Relaxed crystal structures

Hf2GeSiTe2 (P-4m2), relaxed in r2SCAN:
{"group": "P-4m2", "cell": {"a": 3.691, "c": 10.302}, "sites": [["Si", "1a", 0, 0, 0], ["Ge", "1b", 0.5, 0.5, 0], ["Hf", "2g", 0, 0.5, 0.2047], ["Te", "2g", 0, 0.5, 0.6629]]}

Hf4SnGe3Te4 (P-42m), relaxed in r2SCAN:
{"group": "P-42m", "cell": {"a": 5.363, "c": 10.109}, "sites": [["Sn", "1a", 0, 0, 0], ["Ge", "1d", 0.5, 0.5, 0], ["Ge", "2e", 0.5, 0, 0], ["Hf", "4n", 0.2583, 0.2583, 0.2144], ["Te", "4n", 0.246, 0.246, 0.6576]]}

GaHf4Ge3Te4 (P-42m), relaxed in r2SCAN:
{"group": "P-42m", "cell": {"a": 5.264, "c": 10.234}, "sites": [["Ga", "1a", 0, 0, 0], ["Ge", "1d", 0.5, 0.5, 0], ["Ge", "2e", 0.5, 0, 0], ["Hf", "4n", 0.2503, 0.2503, 0.2109], ["Te", "4n", 0.2497, 0.2497, 0.6601]]}

Hf4Si3AsTe4 (P-42m), relaxed in PBEsol:
{"group": "P-42m", "cell": {"a": 5.171, "c": 9.759}, "sites": [["As", "1a", 0, 0, 0], ["Si", "1d", 0.5, 0.5, 0], ["Si", "2e", 0.5, 0, 0], ["Hf", "4n", 0.2532, 0.2532, 0.2114], ["Te", "4n", 0.2488, 0.2488, 0.6501]]}

Hf4Si3AsTe4 (P-42m), relaxed in r2SCAN:
{"group": "P-42m", "cell": {"a": 5.208, "c": 10.358}, "sites": [["As", "1a", 0, 0, 0], ["Si", "1d", 0.5, 0.5, 0], ["Si", "2e", 0.5, 0, 0], ["Hf", "4n", 0.2538, 0.2538, 0.1999], ["Te", "4n", 0.2488, 0.2488, 0.666]]}

Hf2SiAsTe2 (P-4m2), relaxed in r2SCAN:
{"group": "P-4m2", "cell": {"a": 3.719, "c": 10.341}, "sites": [["Si", "1a", 0, 0, 0], ["As", "1b", 0.5, 0.5, 0], ["Hf", "2g", 0, 0.5, 0.1976], ["Te", "2g", 0, 0.5, 0.6683]]}

Hf2GeSiTe2 (Pccm), relaxed in r2SCAN:
{"group": "Pccm", "cell": {"a": 5.228, "b": 10.291, "c": 5.212}, "sites": [["Si", "2e", 0, 0, 0.25], ["Ge", "2f", 0.5, 0, 0.25], ["Hf", "4q", 0.2448, 0.205, 0], ["Te", "4q", 0.2523, 0.6626, 0]]}

Hf4Si3AsTe4 (Pmm2), relaxed in r2SCAN:
{"group": "Pmm2", "cell": {"a": 7.37, "b": 3.684, "c": 10.352}, "sites": [["As", "1a", 0, 0, 0], ["Si", "1c", 0.5, 0, 0.002], ["Si", "2f", 0.2643, 0.5, 0.0008], ["Hf", "1b", 0, 0.5, 0.1984], ["Hf", "1d", 0.5, 0.5, 0.2032], ["Hf", "2e", 0.2529, 0, 0.8013], ["Te", "1b", 0, 0.5, 0.6689], ["Te", "1d", 0.5, 0.5, 0.6651], ["Te", "2e", 0.2474, 0, 0.3348]]}

Hf4Si3AsTe4 (P21/m), relaxed in r2SCAN:
{"group": "P2_1/m", "cell": {"a": 14.793, "b": 3.682, "c": 10.327, "beta": 90.3}, "sites": [["As", "2e", 0.0742, 0.25, -0.0032], ["Si", "2e", 0.3184, 0.25, -0.001], ["Si", "2e", 0.5611, 0.25, 0.001], ["Si", "2e", 0.8009, 0.25, 0.0027], ["Hf", "2e", 0.0652, 0.75, 0.1933], ["Hf", "2e", 0.3149, 0.75, 0.2006], ["Hf", "2e", 0.561, 0.75, 0.203], ["Hf", "2e", 0.8076, 0.75, 0.2031], ["Te", "2e", 0.0607, 0.75, 0.6707], ["Te", "2e", 0.3133, 0.75, 0.6615], ["Te", "2e", 0.5627, 0.75, 0.6634], ["Te", "2e", 0.8134, 0.75, 0.6683]]}
